Relaxed surfaces of V5Mn4Os (P4/mmm)

Miller indices refer to the conventional cell with roughly a = 2.9 Å, c = 14.3 Å. A slab's termination, or an adsorbate's site, needn't be the most stable one. Unless it was free, the lattice is the bulk crystal's, which may come from another functional.

A (105) slab (24 Mn, 6 Os and 30 V atoms), relaxed in PBEsol:
60
Lattice="2.8656 0 0 0 20.3137 0 0 0 24.9301" pbc="T T F"
V 0 4.016 7.198
Os 1.433 6.187 7.414
V 0 8.341 7.351
V 0 20.226 7.374
Mn 1.433 1.985 7.496
V 0 12.259 7.458
V 0 16.22 7.452
Mn 1.433 10.263 7.586
Mn 1.433 14.246 7.612
Mn 1.433 18.251 7.587
V 0 1.978 9.264
Os 1.433 4.114 9.35
V 0 6.269 9.405
Mn 1.433 8.23 9.419
V 0 10.242 9.442
V 0 18.244 9.406
Mn 1.433 20.276 9.397
Mn 1.433 12.24 9.475
V 0 14.238 9.459
Mn 1.433 16.249 9.466
Os 1.433 2.082 11.433
Mn 1.433 6.193 11.441
V 0 20.256 11.372
V 0 4.225 11.493
V 0 8.218 11.45
Mn 1.433 10.214 11.46
V 0 12.229 11.474
Mn 1.433 14.245 11.488
V 0 16.233 11.462
Mn 1.433 18.263 11.456
Mn 1.433 8.192 13.442
V 0 18.212 13.437
Os 1.433 0.041 13.497
Mn 1.433 4.174 13.474
V 0 6.205 13.468
V 0 10.208 13.456
Mn 1.433 12.223 13.47
V 0 14.219 13.48
Mn 1.433 16.244 13.489
V 0 2.181 13.558
Mn 1.433 2.161 15.533
V 0 4.193 15.524
Mn 1.433 6.188 15.464
V 0 8.199 15.472
Mn 1.433 10.197 15.455
V 0 12.195 15.488
Mn 1.433 14.207 15.511
V 0 16.169 15.525
Os 1.433 18.324 15.58
V 0 0.145 15.666
Mn 1.433 4.186 17.343
Mn 1.433 8.191 17.318
Mn 1.433 12.174 17.344
Mn 1.433 0.139 17.434
V 0 6.217 17.478
V 0 10.178 17.472
Os 1.433 16.25 17.516
V 0 2.211 17.556
V 0 14.096 17.579
V 0 18.421 17.732

A (110) slab (24 Mn, 6 Os and 30 V atoms), relaxed in PBEsol:
60
Lattice="4.0525 0 0 0 14.4001 0 0 0 24.6913" pbc="T T F"
V 2.026 5.666 7.149
V 2.026 8.734 7.149
V 2.026 2.841 7.328
Os 0 7.2 7.296
V 2.026 11.559 7.328
V 2.026 0 7.366
Mn 0 4.279 7.445
Mn 0 10.121 7.445
Mn 0 1.424 7.487
Mn 0 12.976 7.487
V 0 5.625 9.232
V 0 8.775 9.232
V 0 0 9.324
Mn 2.026 1.426 9.341
V 0 2.825 9.309
Mn 2.026 4.266 9.305
Os 2.026 7.2 9.259
Mn 2.026 10.134 9.305
V 0 11.575 9.309
Mn 2.026 12.974 9.341
V 2.026 0 11.345
Mn 0 1.426 11.348
V 2.026 2.827 11.34
Mn 0 4.269 11.34
V 2.026 5.632 11.319
Os 0 7.2 11.319
V 2.026 8.769 11.319
Mn 0 10.131 11.34
V 2.026 11.573 11.34
Mn 0 12.974 11.348
V 0 0 13.346
Mn 2.026 1.426 13.343
Mn 2.026 12.974 13.343
V 0 2.827 13.351
Mn 2.026 4.269 13.352
V 0 5.632 13.372
Os 2.026 7.2 13.373
V 0 8.769 13.372
Mn 2.026 10.131 13.352
V 0 11.573 13.351
Mn 0 1.426 15.35
Mn 0 12.974 15.35
V 2.026 0 15.367
V 2.026 2.825 15.382
Mn 0 4.266 15.386
Os 0 7.2 15.432
Mn 0 10.134 15.386
V 2.026 11.575 15.382
V 2.026 5.625 15.459
V 2.026 8.775 15.459
Mn 2.026 1.424 17.204
Mn 2.026 4.279 17.247
Mn 2.026 10.121 17.247
Mn 2.026 12.976 17.204
V 0 0 17.325
V 0 2.841 17.363
Os 2.026 7.2 17.395
V 0 11.559 17.363
V 0 5.666 17.542
V 0 8.734 17.542

A (213) slab (36 Mn, 9 Os and 45 V atoms), relaxed in PBEsol:
90
Lattice="6.4076 0 0 -1.2815 14.9044 0 0 0 25.4911" pbc="T T F"
V 5.039 12.17 7.538
Mn 5.843 4.615 7.559
V 1.217 5.999 7.585
Os 3.219 7.725 7.874
Mn 0.605 13.679 7.86
V 3.751 0.28 7.974
V 5.156 9.348 7.982
Mn 5.747 1.809 8.302
V 1.289 3.335 8.345
Mn 0.531 10.944 8.429
Mn 3.054 4.918 8.637
V 5.13 6.417 8.628
V 2.475 12.488 8.551
Mn 4.405 13.961 8.833
Os 0.613 8.065 8.942
V 1.233 0.654 9.045
V 2.554 9.805 9.084
Mn 3.163 2.162 9.349
V 5.112 3.728 9.509
Mn 4.45 11.277 9.489
Mn 0.641 5.267 9.795
V 0.006 12.854 9.814
V 2.602 6.739 9.968
Mn 1.935 14.375 10.055
Os 4.489 8.47 10.232
V 5.139 1.015 10.275
V 0.019 10.132 10.44
Mn 0.65 2.553 10.557
V 2.564 4.053 10.765
Mn 1.944 11.619 10.78
Mn 4.504 5.634 11.011
V 3.833 13.172 11.03
V 0.007 7.112 11.228
Mn -0.641 14.695 11.287
V 2.563 1.326 11.518
Os 1.938 8.788 11.468
V 3.848 10.442 11.727
Mn 4.496 2.874 11.769
V 0.006 4.384 12.003
Mn -0.649 11.934 12.019
Mn 1.93 5.939 12.24
V 1.283 13.494 12.277
Mn 4.48 0.105 12.507
V 3.848 7.423 12.523
V 0 1.653 12.746
Os -0.641 9.105 12.746
Mn 1.928 3.2 12.985
V 1.278 10.787 12.968
V 3.843 4.716 13.214
Mn 3.196 12.271 13.251
Mn 5.775 6.277 13.473
V 5.121 13.826 13.488
Mn 1.912 0.431 13.723
V 1.278 7.768 13.764
V 3.844 1.98 13.973
Os 3.188 9.422 14.023
Mn 5.767 3.515 14.204
V 5.119 11.098 14.263
V 1.293 5.038 14.461
Mn 0.622 12.576 14.48
Mn 3.182 6.592 14.711
V 2.562 14.157 14.726
Mn 5.758 0.752 14.934
V 5.107 8.078 15.051
V 1.268 2.291 15.216
Os 0.637 9.74 15.259
Mn 3.191 3.835 15.436
V 2.524 11.471 15.523
V 5.12 5.356 15.677
Mn 4.485 12.943 15.696
Mn 0.677 6.933 16.003
V 0.014 14.482 15.982
Mn 3.245 1.144 16.142
V 5.175 2.652 16.446
V 2.572 8.405 16.407
Os 4.513 10.145 16.549
Mn 0.721 4.249 16.658
V 2.651 5.722 16.94
V -0.004 11.793 16.864
Mn 2.072 13.292 16.854
Mn 4.596 7.266 17.062
V 3.837 14.875 17.146
Mn 0.661 1.497 17.189
V 2.657 3.026 17.517
V -0.03 8.862 17.51
Mn 4.521 4.531 17.631
Os 1.907 10.485 17.617
V 3.909 12.211 17.906
Mn -0.717 13.595 17.932
V 0.087 6.04 17.953

A (104) slab (40 Mn, 10 Os and 50 V atoms), relaxed in PBEsol:
100
Lattice="2.8656 0 0 0 36.81 0 0 0 25.77" pbc="T T F"
V 0 36.542 7.447
Mn 1.433 34.791 7.733
V 0 14.416 7.811
Mn 1.433 16.198 7.753
V 0 32.776 7.825
V 0 10.517 8.134
Mn 1.433 12.408 8.166
V 0 28.903 8.152
Mn 1.433 30.839 8.167
Os 1.433 8.382 8.445
Os 1.433 26.783 8.45
V 0 6.21 8.466
V 0 24.611 8.47
V 0 2.228 9.024
Mn 1.433 4.274 8.962
V 0 20.59 9.025
Mn 1.433 22.642 8.971
Mn 1.433 0.207 9.303
Mn 1.433 18.721 9.39
V 0 16.64 9.494
V 0 34.972 9.631
Mn 1.433 14.619 9.827
Mn 1.433 33.002 9.83
V 0 12.628 10.002
V 0 31.013 10.032
Mn 1.433 10.623 10.222
Mn 1.433 29.028 10.219
V 0 8.682 10.417
V 0 27.082 10.428
Os 1.433 6.543 10.61
Os 1.433 24.938 10.6
V 0 4.413 10.747
V 0 22.809 10.746
Mn 1.433 2.406 11.034
Mn 1.433 20.832 11.074
V 0 0.418 11.295
V 0 18.835 11.257
Mn 1.433 16.848 11.545
Mn 1.433 35.241 11.58
V 0 14.857 11.757
V 0 33.215 11.82
Mn 1.433 12.834 12.001
Mn 1.433 31.218 12.023
V 0 10.841 12.225
V 0 29.227 12.257
Mn 1.433 8.822 12.459
Mn 1.433 27.226 12.452
V 0 6.877 12.735
V 0 25.277 12.726
Os 1.433 4.741 12.885
Os 1.433 23.146 12.885
V 0 2.605 13.035
V 0 21.015 13.044
Mn 1.433 0.66 13.311
Mn 1.433 19.066 13.318
V 0 17.065 13.513
V 0 35.451 13.545
Mn 1.433 15.074 13.747
Mn 1.433 33.458 13.769
V 0 13.077 13.95
V 0 31.435 14.013
Mn 1.433 11.051 14.19
Mn 1.433 29.444 14.225
V 0 9.064 14.475
V 0 27.457 14.513
Mn 1.433 7.076 14.736
Mn 1.433 25.46 14.696
V 0 5.069 15.023
V 0 23.483 15.024
Os 1.433 2.939 15.16
Os 1.433 21.354 15.17
V 0 19.21 15.342
V 0 0.8 15.353
Mn 1.433 35.668 15.548
Mn 1.433 17.264 15.551
V 0 15.279 15.738
V 0 33.664 15.768
Mn 1.433 13.29 15.94
Mn 1.433 31.673 15.943
V 0 11.32 16.139
V 0 29.652 16.276
Mn 1.433 27.571 16.38
Mn 1.433 9.275 16.467
V 0 7.254 16.746
V 0 25.702 16.745
Mn 1.433 5.208 16.808
Mn 1.433 23.65 16.799
Os 1.433 1.1 17.325
V 0 3.272 17.304
Os 1.433 19.509 17.32
V 0 21.681 17.3
Mn 1.433 15.453 17.603
V 0 17.389 17.618
Mn 1.433 33.884 17.604
V 0 35.775 17.636
V 0 13.516 17.945
Mn 1.433 11.501 18.037
Mn 1.433 30.094 18.017
V 0 31.876 17.959
V 0 9.75 18.323

A (106) slab (24 Mn, 6 Os and 30 V atoms), relaxed in PBEsol with the first 24 atoms held:
60
Lattice="2.8656 0 0 0 22.427 0 0 0 25.4352" pbc="T T F"
V 0 14.031 10.645
Mn 1.433 16.027 10.795
V 0 18.033 10.96
Mn 1.433 20.04 11.124
V 0 22.035 11.275
Mn 1.433 1.627 11.454
V 0 3.601 11.58
Os 1.433 5.721 11.88
V 0 7.842 12.18
Mn 1.433 9.816 12.306
V 0 11.835 12.484
Mn 1.433 13.83 12.635
V 0 15.837 12.8
Mn 1.433 17.843 12.964
V 0 19.838 13.115
Mn 1.433 21.857 13.294
V 0 1.404 13.42
Os 1.433 3.525 13.72
V 0 5.645 14.02
Mn 1.433 7.619 14.146
V 0 9.638 14.324
Mn 1.433 11.633 14.475
V 0 13.64 14.64
Mn 1.433 15.646 14.804
V 0 0.142 7.402
Mn 1.433 1.95 7.613
V 0 3.972 7.631
V 0 8.069 7.863
Mn 1.433 6.036 7.95
Os 1.433 10.181 8.283
V 0 12.318 8.396
Mn 1.433 14.199 8.788
V 0 16.196 8.803
Mn 1.433 18.162 9.11
V 0 20.143 9.108
Mn 1.433 22.182 9.265
V 0 1.806 9.481
Mn 1.433 3.822 9.618
V 0 5.844 9.717
Os 1.433 7.946 10.02
V 0 10.083 10.283
Mn 1.433 12.029 10.459
V 0 17.65 14.97
Mn 1.433 19.648 15.143
V 0 21.597 15.323
Os 1.433 1.291 15.568
V 0 3.407 15.88
Mn 1.433 5.417 15.921
V 0 7.484 16.21
Mn 1.433 9.532 16.198
V 0 11.478 16.473
Mn 1.433 13.483 16.477
V 0 15.464 16.783
Mn 1.433 17.482 16.82
V 0 19.358 17.209
Os 1.433 21.497 17.319
Mn 1.433 3.187 17.635
V 0 1.202 17.745
V 0 5.257 17.971
Mn 1.433 7.019 17.953

A (106) slab (24 Mn, 6 Os and 30 V atoms), relaxed in PBEsol with the first 22 atoms held:
60
Lattice="2.8656 0 0 0 22.427 0 0 0 25.4487" pbc="T T F"
V 0 0.85 10.809
Mn 1.433 2.846 10.96
V 0 4.852 11.124
Mn 1.433 6.859 11.289
V 0 8.854 11.44
Mn 1.433 10.873 11.618
V 0 12.847 11.744
Os 1.433 14.967 12.044
V 0 17.088 12.344
Mn 1.433 19.062 12.47
V 0 21.081 12.649
Mn 1.433 0.649 12.8
V 0 2.656 12.964
Mn 1.433 4.662 13.129
V 0 6.657 13.28
Mn 1.433 8.676 13.458
V 0 10.651 13.584
Os 1.433 12.771 13.884
V 0 14.891 14.184
Mn 1.433 16.865 14.31
V 0 18.884 14.489
Mn 1.433 20.879 14.64
Mn 1.433 7.427 7.476
V 0 9.181 7.482
Mn 1.433 11.267 7.801
V 0 13.209 7.766
V 0 17.304 8.022
Mn 1.433 15.265 8.112
Os 1.433 19.413 8.448
V 0 21.562 8.569
Mn 1.433 1.011 8.949
V 0 3.028 8.963
Mn 1.433 4.942 9.222
V 0 6.993 9.248
Mn 1.433 9.046 9.51
V 0 11.043 9.588
Mn 1.433 13.069 9.804
V 0 15.077 9.867
Os 1.433 17.187 10.188
V 0 19.323 10.448
Mn 1.433 21.27 10.624
V 0 0.476 14.81
Mn 1.433 2.478 14.952
V 0 4.471 15.129
Mn 1.433 6.47 15.311
V 0 8.401 15.476
Os 1.433 10.537 15.745
V 0 12.637 15.989
Mn 1.433 14.71 16.181
V 0 16.755 16.345
Mn 1.433 18.74 16.319
Mn 1.433 0.318 16.637
V 0 20.735 16.62
V 0 2.299 16.95
Mn 1.433 4.296 16.983
V 0 6.175 17.372
Os 1.433 8.317 17.481
Mn 1.433 12.474 17.816
V 0 10.444 17.903
V 0 14.326 18.031

A (104) slab (20 Mn, 5 Os and 25 V atoms), relaxed in PBEsol with the first 19 atoms held:
50
Lattice="2.8656 0 0 0 18.405 0 0 0 25.5416" pbc="T T F"
Mn 1.433 8.838 10.733
V 0 6.878 11.004
Os 1.433 4.741 11.134
V 0 2.604 11.264
Mn 1.433 0.644 11.536
V 0 17.035 11.764
Mn 1.433 15.05 12.015
V 0 13.051 12.255
Mn 1.433 11.052 12.495
V 0 9.067 12.746
Mn 1.433 7.053 12.975
V 0 5.094 13.246
Os 1.433 2.956 13.376
V 0 0.819 13.506
Mn 1.433 17.264 13.778
V 0 15.251 14.006
Mn 1.433 13.266 14.257
V 0 11.267 14.497
Mn 1.433 9.268 14.737
V 0 1.99 7.418
Mn 1.433 0.224 7.702
V 0 16.568 7.822
Mn 1.433 14.604 8.185
V 0 12.595 8.284
Mn 1.433 10.63 8.65
V 0 8.703 8.668
V 0 4.477 8.974
Os 1.433 6.612 8.994
Mn 1.433 2.469 9.275
V 0 0.389 9.572
Mn 1.433 16.814 9.789
V 0 14.808 10.018
Mn 1.433 12.827 10.27
V 0 10.832 10.5
V 0 7.293 15.01
Mn 1.433 5.27 15.202
V 0 3.283 15.53
Os 1.433 1.156 15.635
V 0 17.416 15.812
Mn 1.433 15.474 15.991
V 0 13.443 16.274
Mn 1.433 11.408 16.408
V 0 9.527 16.736
Mn 1.433 7.452 16.816
V 0 5.524 17.22
Mn 1.433 3.454 17.289
V 0 1.479 17.786
Os 1.433 17.745 17.784
Mn 1.433 13.825 18.04
V 0 15.592 18.063

A (119) slab (36 Mn, 9 Os and 45 V atoms), relaxed in PBEsol with the first 32 atoms held:
90
Lattice="4.0525 0 0 2.0263 23.2362 0 0 0 25.7305" pbc="T T F"
Mn 4.053 22.686 10.916
V 4.053 20.208 11.047
Mn 4.053 17.752 11.207
V 4.053 15.285 11.352
Mn 4.053 12.818 11.498
V 4.053 10.362 11.657
Mn 4.053 7.884 11.788
V 4.053 0.295 11.987
Os 4.053 2.872 11.98
V 4.053 5.448 11.973
Mn 2.026 21.096 12.172
V 2.026 18.618 12.303
Mn 2.026 16.162 12.462
V 2.026 13.695 12.608
Mn 2.026 11.228 12.754
V 2.026 8.772 12.913
Mn 2.026 6.294 13.044
Os 2.026 1.282 13.236
V 2.026 3.858 13.229
V 4.053 21.941 13.243
Mn 4.053 19.506 13.428
V 4.053 17.027 13.559
Mn 4.053 14.571 13.718
V 4.053 12.105 13.864
Mn 4.053 9.638 14.009
V 4.053 7.182 14.169
Mn 4.053 4.703 14.3
V 4.053 2.268 14.485
V 2.026 20.351 14.498
Os 2.026 22.928 14.492
Mn 2.026 17.915 14.683
V 2.026 15.437 14.814
V 4.053 1.665 7.518
V 2.026 19.908 7.739
Mn 2.026 22.502 7.692
V 2.026 14.994 8.032
Mn 2.026 17.524 7.982
V 2.026 5.031 8.273
V 2.026 10.188 8.265
Mn 2.026 12.622 8.262
Os 2.026 7.654 8.408
V 2.026 0.08 8.516
Mn 2.026 2.55 8.531
Mn 4.053 20.806 8.716
V 4.053 18.381 8.823
Mn 4.053 15.889 9.016
V 4.053 13.477 9.126
Mn 4.053 10.998 9.291
V 4.053 3.505 9.406
Os 4.053 6.003 9.393
V 4.053 8.653 9.369
Mn 4.053 1.039 9.678
V 2.026 21.81 9.758
Mn 2.026 19.348 9.953
V 2.026 16.875 10.079
Mn 2.026 14.422 10.257
V 2.026 11.961 10.381
Mn 2.026 9.517 10.532
V 2.026 1.903 10.732
Os 2.026 4.471 10.705
V 2.026 7.071 10.691
Mn 2.026 12.986 14.97
V 2.026 10.5 15.142
Mn 2.026 8.038 15.264
V 2.026 5.586 15.444
Mn 2.026 3.111 15.54
Os 4.053 21.322 15.747
V 2.026 0.646 15.767
V 4.053 18.73 15.788
Mn 4.053 16.285 15.938
V 4.053 13.851 16.093
Mn 4.053 11.397 16.204
V 4.053 8.999 16.405
Mn 4.053 6.571 16.488
V 4.053 4.072 16.706
Mn 4.053 1.66 16.76
V 2.026 17.158 17.121
Os 2.026 19.822 17.063
V 2.026 22.35 17.072
V 2.026 12.328 17.223
Mn 2.026 14.799 17.173
Mn 2.026 9.828 17.296
Mn 2.026 4.902 17.524
V 2.026 7.448 17.486
V 2.026 2.52 17.78
Mn 4.053 23.12 17.825
Mn 4.053 13.219 18.133
Os 4.053 18.154 18.072
V 4.053 15.623 18.191
V 4.053 20.744 18.193

A (104) slab (20 Mn, 5 Os and 25 V atoms), relaxed in PBEsol with the first 19 atoms held:
50
Lattice="2.8656 0 0 0 18.405 0 0 0 25.519" pbc="T T F"
V 0 6.878 10.753
Os 1.433 4.741 10.883
V 0 2.604 11.013
Mn 1.433 0.644 11.284
V 0 17.035 11.513
Mn 1.433 15.05 11.764
V 0 13.051 12.004
Mn 1.433 11.052 12.244
V 0 9.067 12.495
Mn 1.433 7.053 12.724
V 0 5.094 12.995
Os 1.433 2.956 13.125
V 0 0.819 13.255
Mn 1.433 17.264 13.526
V 0 15.251 13.755
Mn 1.433 13.266 14.006
V 0 11.267 14.246
Mn 1.433 9.268 14.486
V 0 7.282 14.737
Mn 1.433 18.382 7.502
V 0 16.577 7.578
V 0 12.607 8.025
Mn 1.433 14.575 7.954
V 0 8.693 8.428
Mn 1.433 10.63 8.402
V 0 4.421 8.729
Os 1.433 6.593 8.753
V 0 0.434 9.217
Mn 1.433 2.552 9.165
Mn 1.433 16.816 9.583
V 0 14.81 9.767
Mn 1.433 12.819 10.034
V 0 10.836 10.242
Mn 1.433 8.839 10.487
Mn 1.433 5.273 14.951
V 0 3.279 15.261
Os 1.433 1.146 15.394
V 0 17.419 15.551
Mn 1.433 15.477 15.781
V 0 13.498 15.952
Mn 1.433 11.458 16.247
V 0 9.447 16.491
Mn 1.433 7.436 16.568
Mn 1.433 3.445 17.034
V 0 5.506 16.965
V 0 1.489 17.529
Os 1.433 17.726 17.539
V 0 15.613 17.847
Mn 1.433 13.658 17.853
V 0 11.886 18.11

A (103) slab (20 Mn, 5 Os and 25 V atoms), relaxed in PBEsol:
50
Lattice="2.8656 0 0 0 16.7709 0 0 0 26.4406" pbc="T T F"
V 0 2.155 7.461
Mn 1.433 10.841 7.577
V 0 9.086 7.77
Mn 1.433 0.485 8.006
Os 1.433 6.99 8.321
V 0 15.255 8.357
V 0 4.869 8.595
Mn 1.433 13.456 8.906
Mn 1.433 2.921 9.238
V 0 11.448 9.272
Mn 1.433 9.464 9.811
V 0 0.91 9.859
V 0 7.562 10.233
Mn 1.433 15.772 10.338
Os 1.433 5.419 10.682
V 0 13.831 10.783
V 0 3.366 11.172
Mn 1.433 11.884 11.276
V 0 9.96 11.737
Mn 1.433 1.449 11.777
Mn 1.433 7.968 12.216
V 0 16.238 12.282
V 0 6.075 12.742
Mn 1.433 14.32 12.754
Os 1.433 3.979 13.22
V 0 12.364 13.22
V 0 1.883 13.699
Mn 1.433 10.409 13.687
V 0 8.49 14.159
Mn 1.433 16.76 14.224
Mn 1.433 6.509 14.664
V 0 14.769 14.703
Mn 1.433 12.844 15.164
V 0 4.592 15.269
V 0 10.898 15.657
Os 1.433 2.539 15.759
Mn 1.433 8.957 16.103
V 0 0.396 16.208
V 0 7.047 16.582
Mn 1.433 15.264 16.63
Mn 1.433 5.037 17.202
V 0 13.281 17.168
Mn 1.433 11.273 17.535
V 0 3.089 17.846
Os 1.433 0.967 18.119
V 0 9.473 18.083
Mn 1.433 7.473 18.434
V 0 15.642 18.67
Mn 1.433 13.888 18.864
V 0 5.803 18.98

A (221) slab (44 Mn, 11 Os and 55 V atoms), relaxed in PBEsol with the first 41 atoms held:
110
Lattice="4.0525 0 0 2.0263 28.8713 0 0 0 25.5789" pbc="T T F"
V 2.026 5.168 10.805
Os 4.053 6.756 10.916
V 2.026 8.343 11.028
Mn 4.053 9.704 11.124
V 2.026 11.134 11.224
Mn 4.053 12.527 11.323
V 2.026 13.938 11.422
Mn 4.053 15.349 11.521
V 2.026 16.742 11.619
Mn 4.053 18.172 11.72
V 2.026 19.533 11.815
Os 4.053 21.12 11.927
V 2.026 22.708 12.039
Mn 4.053 24.068 12.135
V 2.026 25.498 12.235
Mn 4.053 26.891 12.333
V 2.026 28.302 12.432
Mn 2.026 0.842 12.532
V 4.053 2.236 12.63
Mn 2.026 3.665 12.73
V 4.053 5.026 12.826
Os 2.026 6.613 12.938
V 4.053 8.201 13.049
Mn 2.026 9.562 13.145
V 4.053 10.991 13.246
Mn 2.026 12.385 13.344
V 4.053 13.796 13.443
Mn 2.026 15.207 13.542
V 4.053 16.6 13.64
Mn 2.026 18.03 13.741
V 4.053 19.391 13.837
Os 2.026 20.978 13.948
V 4.053 22.565 14.06
Mn 2.026 23.926 14.156
V 4.053 25.356 14.256
Mn 2.026 26.749 14.354
V 4.053 28.16 14.454
Mn 4.053 0.7 14.553
V 2.026 2.093 14.651
Mn 4.053 3.523 14.752
V 2.026 4.884 14.847
Mn 4.053 12.971 7.546
V 2.026 14.293 7.542
V 2.026 17.088 7.605
Mn 4.053 15.705 7.678
V 2.026 19.901 7.653
Mn 4.053 18.52 7.839
Os 4.053 21.423 7.916
V 2.026 22.944 7.864
V 2.026 25.751 8.231
Mn 4.053 24.313 8.254
Mn 4.053 27.157 8.481
V 2.026 28.585 8.456
V 4.053 2.555 8.632
Mn 2.026 1.129 8.682
V 4.053 5.387 8.708
Mn 2.026 3.983 8.879
V 4.053 8.429 8.922
Os 2.026 6.899 8.971
V 4.053 11.254 9.234
Mn 2.026 9.81 9.272
Mn 2.026 12.652 9.331
V 4.053 14.068 9.401
Mn 2.026 15.512 9.513
V 4.053 16.911 9.593
Mn 2.026 18.347 9.7
V 4.053 19.705 9.731
Os 2.026 21.278 9.879
V 4.053 22.852 9.956
Mn 2.026 24.203 10.113
V 4.053 25.641 10.21
Mn 2.026 27.03 10.332
V 4.053 28.449 10.413
Mn 4.053 0.995 10.529
V 2.026 2.387 10.603
Mn 4.053 3.823 10.723
Os 4.053 6.459 14.985
V 2.026 8.032 15.129
Mn 4.053 9.394 15.164
V 2.026 10.83 15.272
Mn 4.053 12.227 15.344
V 2.026 13.645 15.462
Mn 4.053 15.064 15.541
V 2.026 16.458 15.664
Mn 4.053 17.896 15.764
V 2.026 19.25 15.916
Os 4.053 20.827 16
V 2.026 22.407 16.136
Mn 4.053 23.763 16.195
V 2.026 25.232 16.304
Mn 4.053 26.55 16.296
Mn 2.026 0.542 16.385
V 2.026 27.994 16.456
V 4.053 1.965 16.634
Mn 2.026 3.414 16.587
Os 2.026 6.308 16.93
V 4.053 4.782 16.965
Mn 2.026 9.239 17.016
V 4.053 7.827 17.2
V 4.053 10.669 17.244
Mn 2.026 12.096 17.192
V 4.053 13.509 17.417
Mn 2.026 14.945 17.394
V 4.053 16.341 17.645
Mn 2.026 17.79 17.626
V 4.053 19.128 17.999
Os 2.026 20.686 17.961
Mn 2.026 23.59 17.992
V 4.053 24.96 18.099
V 4.053 22.153 18.216

A (119) slab (36 Mn, 9 Os and 45 V atoms), relaxed in PBEsol with the first 34 atoms held:
90
Lattice="4.0525 0 0 2.0263 23.2362 0 0 0 25.7158" pbc="T T F"
V 2.026 0.152 10.742
Mn 4.053 20.932 10.902
V 4.053 18.466 11.047
Mn 4.053 15.999 11.193
V 4.053 13.543 11.352
Mn 4.053 11.064 11.483
V 4.053 3.476 11.682
Os 4.053 6.052 11.675
V 4.053 8.629 11.668
Mn 4.053 1.04 11.867
V 2.026 21.798 11.998
Mn 2.026 19.342 12.157
V 2.026 16.875 12.303
Mn 2.026 14.408 12.448
V 2.026 11.953 12.608
Mn 2.026 9.474 12.739
V 2.026 1.886 12.938
Os 2.026 4.462 12.931
V 2.026 7.038 12.924
Mn 4.053 22.686 13.123
V 4.053 20.208 13.254
Mn 4.053 17.752 13.413
V 4.053 15.285 13.559
Mn 4.053 12.818 13.704
V 4.053 10.362 13.864
Mn 4.053 7.884 13.995
V 4.053 0.295 14.193
Os 4.053 2.872 14.186
V 4.053 5.448 14.18
Mn 2.026 21.096 14.378
V 2.026 18.618 14.509
Mn 2.026 16.162 14.669
V 2.026 13.695 14.814
Mn 2.026 11.228 14.96
V 2.026 23.148 7.516
V 2.026 18.164 7.722
Mn 2.026 20.726 7.682
V 2.026 8.265 7.984
V 2.026 13.359 7.962
Mn 2.026 15.808 7.96
Os 2.026 10.838 8.086
Mn 2.026 5.885 8.342
V 2.026 3.203 8.367
Mn 2.026 0.755 8.526
V 4.053 21.553 8.524
Mn 4.053 19.059 8.705
V 4.053 16.66 8.817
Mn 4.053 14.179 8.981
V 4.053 6.641 9.106
Os 4.053 9.176 9.12
V 4.053 11.828 9.059
V 4.053 1.746 9.431
Mn 4.053 4.115 9.383
Mn 2.026 22.515 9.666
V 2.026 20.058 9.767
Mn 2.026 17.604 9.949
V 2.026 15.143 10.075
Mn 2.026 12.7 10.229
V 2.026 5.095 10.395
Os 2.026 7.659 10.426
V 2.026 10.257 10.383
Mn 2.026 2.626 10.594
V 2.026 8.753 15.151
Mn 2.026 6.283 15.252
Os 2.026 1.265 15.433
V 2.026 3.826 15.454
V 4.053 21.903 15.48
Mn 4.053 19.46 15.637
V 4.053 17.022 15.793
Mn 4.053 14.566 15.908
V 4.053 12.122 16.085
Mn 4.053 9.652 16.192
V 4.053 7.248 16.419
Mn 4.053 4.825 16.466
Os 2.026 22.991 16.742
V 4.053 2.286 16.755
V 2.026 20.334 16.808
Mn 2.026 17.99 16.882
Mn 2.026 13.094 17.143
V 2.026 15.502 17.056
V 2.026 10.607 17.22
Mn 2.026 8.053 17.283
Mn 2.026 3.048 17.518
V 2.026 5.659 17.482
Os 4.053 21.334 17.773
V 2.026 0.68 17.88
Mn 4.053 16.359 17.899
V 4.053 18.81 17.9
Mn 4.053 11.514 18.105
V 4.053 13.985 18.131
